Relaxed surfaces of Co7Ni3 (Amm2)

Miller indices refer to the conventional cell with roughly a = 3.5 Å, b = 3.5 Å, c = 17.4 Å. A slab's termination, or an adsorbate's site, needn't be the most stable one. Unless it was free, the lattice is the bulk crystal's, which may come from another functional.

A (115) slab (28 Co and 12 Ni atoms, net moment 60.9 μB), relaxed in r2SCAN with the first 20 atoms held:
40
Lattice="5.0048 0 0 -1.2619 10.5811 0 0 0 20.0993" pbc="T T F"
Co 3.756 0.598 5.849
Co 1.238 4.855 5.845
Ni 3.757 4.868 5.819
Ni 0.002 6.966 5.807
Co 2.512 6.966 5.823
Co 1.24 9.083 5.84
Ni 3.747 9.067 5.8
Co 1.244 0.599 5.851
Co -0.001 2.74 5.861
Co 2.505 2.743 5.863
Co 0.004 1.287 7.797
Co 2.507 1.281 7.793
Ni 1.253 3.411 7.803
Co 3.756 3.402 7.796
Co 0 5.512 7.791
Ni 2.502 5.51 7.79
Ni 1.249 7.61 7.778
Co 3.751 7.617 7.783
Co -0.004 9.732 7.782
Co 2.498 9.742 7.79
Ni 3.759 1.923 9.843
Ni 0.005 4.026 9.834
Co 1.26 6.128 9.842
Ni 3.754 6.124 9.802
Co -0.005 8.247 9.839
Co 2.5 8.237 9.834
Co 1.257 1.907 9.863
Co 2.497 4.026 9.864
Co 1.255 10.378 9.87
Co 3.747 10.376 9.87
Ni 1.26 0.469 11.847
Co 3.764 0.459 11.802
Co 0.02 2.571 11.799
Ni 2.517 2.571 11.828
Ni 1.261 4.67 11.82
Co 3.748 4.687 11.781
Co 0.006 6.791 11.758
Co 2.514 6.797 11.764
Co 1.238 8.934 11.778
Co 3.758 8.936 11.794

A (115) slab with H2O added as an adsorbate (28 Co, 2 H, 12 Ni and 1 O atoms, net moment 60.7 μB), relaxed in r2SCAN with the first 20 atoms held:
43
Lattice="5.0048 0 0 -1.2619 10.5811 0 0 0 20.0993" pbc="T T F"
Co 3.756 0.598 5.849
Co 1.238 4.855 5.845
Ni 3.757 4.868 5.819
Ni 0.002 6.966 5.807
Co 2.512 6.966 5.823
Co 1.24 9.083 5.84
Ni 3.747 9.067 5.8
Co 1.244 0.599 5.851
Co -0.001 2.74 5.861
Co 2.505 2.743 5.863
Co 0.004 1.287 7.797
Co 2.507 1.281 7.793
Ni 1.253 3.411 7.803
Co 3.756 3.402 7.796
Co 0 5.512 7.791
Ni 2.502 5.51 7.79
Ni 1.249 7.61 7.778
Co 3.751 7.617 7.783
Co -0.004 9.732 7.782
Co 2.498 9.742 7.79
Ni 3.764 1.921 9.843
Ni 0.012 4.022 9.825
Co 2.501 4.021 9.85
Ni 3.774 6.119 9.819
Co 2.511 8.231 9.822
Co 1.264 1.903 9.863
Co 1.247 6.131 9.869
Co 0.001 8.228 9.865
Co 1.26 10.377 9.863
Co 3.752 10.375 9.865
Co 2.514 6.787 11.745
Co 3.769 0.452 11.805
Co 0.028 2.561 11.804
Ni 2.524 2.557 11.834
Ni 1.278 4.636 11.802
Co 3.751 4.652 11.769
Co 1.253 8.943 11.756
Co 3.757 8.943 11.786
Ni 1.266 0.458 11.852
Co -0.01 6.776 11.891
O 0.183 6.739 14.097
H 0.66 5.909 14.244
H 0.813 7.438 14.323

A (115) slab with H2O added as an adsorbate (28 Co, 2 H, 12 Ni and 1 O atoms, net moment 60.7 μB), relaxed in r2SCAN with the first 20 atoms held:
43
Lattice="5.0048 0 0 -1.2619 10.5811 0 0 0 20.0993" pbc="T T F"
Ni 1.26 0.475 5.801
Co 3.764 0.459 5.84
Co 0.021 2.575 5.828
Ni 2.514 2.576 5.806
Ni 1.263 4.676 5.819
Co 3.748 4.688 5.844
Co 3.76 8.942 5.84
Co 0.007 6.798 5.864
Co 2.509 6.804 5.862
Co 1.239 8.944 5.855
Co 1.258 1.923 7.785
Ni 3.76 1.932 7.778
Ni 0.004 4.03 7.791
Co 2.507 4.032 7.79
Co 1.253 6.138 7.798
Ni 3.756 6.131 7.803
Co 0 8.263 7.791
Co 2.502 8.253 7.799
Co 1.249 10.388 7.784
Co 3.751 10.383 7.788
Co 0.017 1.305 9.85
Ni 1.25 3.424 9.794
Co 3.758 3.417 9.834
Ni 2.5 5.522 9.834
Ni 1.24 7.625 9.843
Co 2.497 1.3 9.855
Co -0.015 5.523 9.864
Co 3.75 7.642 9.856
Co 0.001 9.774 9.902
Co 2.488 9.755 9.858
Co -0.008 2.767 11.747
Co 3.756 0.617 11.758
Co 2.509 2.771 11.75
Co 1.234 4.863 11.784
Ni 3.752 4.883 11.825
Ni 0 6.979 11.829
Co 2.509 6.972 11.805
Co 1.247 9.066 11.799
Ni 3.728 9.061 11.834
Co 1.244 0.616 11.928
O 1.194 0.576 14.146
H -0.603 10.373 14.331
H 0.627 1.328 14.364

A (115) slab with NH3 added as an adsorbate (28 Co, 3 H, 1 N and 12 Ni atoms, net moment 60.6 μB), relaxed in r2SCAN with the first 20 atoms held:
44
Lattice="5.0048 0 0 -1.2619 10.5811 0 0 0 20.0993" pbc="T T F"
Ni 1.26 0.475 5.801
Co 3.764 0.459 5.84
Co 0.021 2.575 5.828
Ni 2.514 2.576 5.806
Ni 1.263 4.676 5.819
Co 3.748 4.688 5.844
Co 3.76 8.942 5.84
Co 0.007 6.798 5.864
Co 2.509 6.804 5.862
Co 1.239 8.944 5.855
Co 1.258 1.923 7.785
Ni 3.76 1.932 7.778
Ni 0.004 4.03 7.791
Co 2.507 4.032 7.79
Co 1.253 6.138 7.798
Ni 3.756 6.131 7.803
Co 0 8.263 7.791
Co 2.502 8.253 7.799
Co 1.249 10.388 7.784
Co 3.751 10.383 7.788
Co 0 1.3 9.83
Co 2.506 1.288 9.83
Ni 1.247 3.426 9.818
Co 3.756 3.415 9.827
Ni 2.48 5.509 9.85
Ni 1.247 7.617 9.834
Co 0.008 5.507 9.891
Co 3.752 7.632 9.852
Co -0.003 9.738 9.87
Co 2.492 9.744 9.874
Co 2.514 2.725 11.748
Co 1.243 0.606 11.792
Co 3.754 0.602 11.794
Co -0.016 2.721 11.752
Ni 3.75 4.859 11.792
Ni -0.012 6.986 11.807
Co 2.514 6.987 11.78
Co 1.236 9.081 11.808
Co 1.25 4.828 11.933
Ni 3.742 9.074 11.859
N 1.16 4.936 14.041
H 0.368 5.5 14.332
H 1.057 4.006 14.433
H 2.003 5.355 14.418
